Relaxed crystal structures

YbMgGa4 (P-6m2), relaxed in r2SCAN:
{"group": "P-6m2", "cell": {"a": 4.352, "c": 6.931}, "sites": [["Yb", "1a", 0, 0, 0], ["Mg", "1b", 0, 0, 0.5], ["Ga", "2h", "1/3", "2/3", 0.2118], ["Ga", "2i", "2/3", "1/3", 0.3027]]}

La2Yb (P-3m1), relaxed in r2SCAN:
{"group": "P-3m1", "cell": {"a": 3.769, "c": 9.113}, "sites": [["Yb", "1a", 0, 0, 0], ["La", "2d", "1/3", "2/3", 0.332]]}

La2Yb (I4/mmm), relaxed in r2SCAN:
{"group": "I4/mmm", "cell": {"a": 3.799, "c": 15.37}, "sites": [["Yb", "2a", 0, 0, 0], ["La", "4e", 0, 0, 0.3304]]}

YbZr3Cu2 (P4/mmm), relaxed in PBE:
{"group": "P4/mmm", "cell": {"a": 3.312, "c": 11.195}, "sites": [["Yb", "1a", 0, 0, 0], ["Cu", "2h", 0.5, 0.5, 0.1748], ["Zr", "2g", 0, 0, 0.3103], ["Zr", "1d", 0.5, 0.5, 0.5]]}

YbZr3Ag2 (P4/mmm), relaxed in PBE:
{"group": "P4/mmm", "cell": {"a": 3.394, "c": 11.7}, "sites": [["Yb", "1a", 0, 0, 0], ["Ag", "2h", 0.5, 0.5, 0.1775], ["Zr", "2g", 0, 0, 0.3289], ["Zr", "1d", 0.5, 0.5, 0.5]]}

YbThC2H2 (Cm), relaxed in r2SCAN:
{"group": "Cm", "cell": {"a": 7.059, "b": 3.758, "c": 6.344, "beta": 95.56}, "sites": [["Th", "2a", 0.652, 0, 0.266], ["Yb", "2a", 0.3504, 0, 0.7799], ["C", "2a", 0.9295, 0, 0.0703], ["C", "2a", 0.0733, 0, 0.952], ["H", "2a", 0.3261, 0, 0.4147], ["H", "2a", 0.7019, 0, 0.6298]]}

YbSc2 (I4/mmm), relaxed in r2SCAN:
{"group": "I4/mmm", "cell": {"a": 3.525, "c": 13.306}, "sites": [["Yb", "2a", 0, 0, 0], ["Sc", "4e", 0, 0, 0.3214]]}

La2Yb (Immm), relaxed in r2SCAN:
{"group": "Immm", "cell": {"a": 3.678, "b": 11.071, "c": 5.32}, "sites": [["Yb", "2a", 0, 0, 0], ["La", "4g", 0, 0.3237, 0]]}
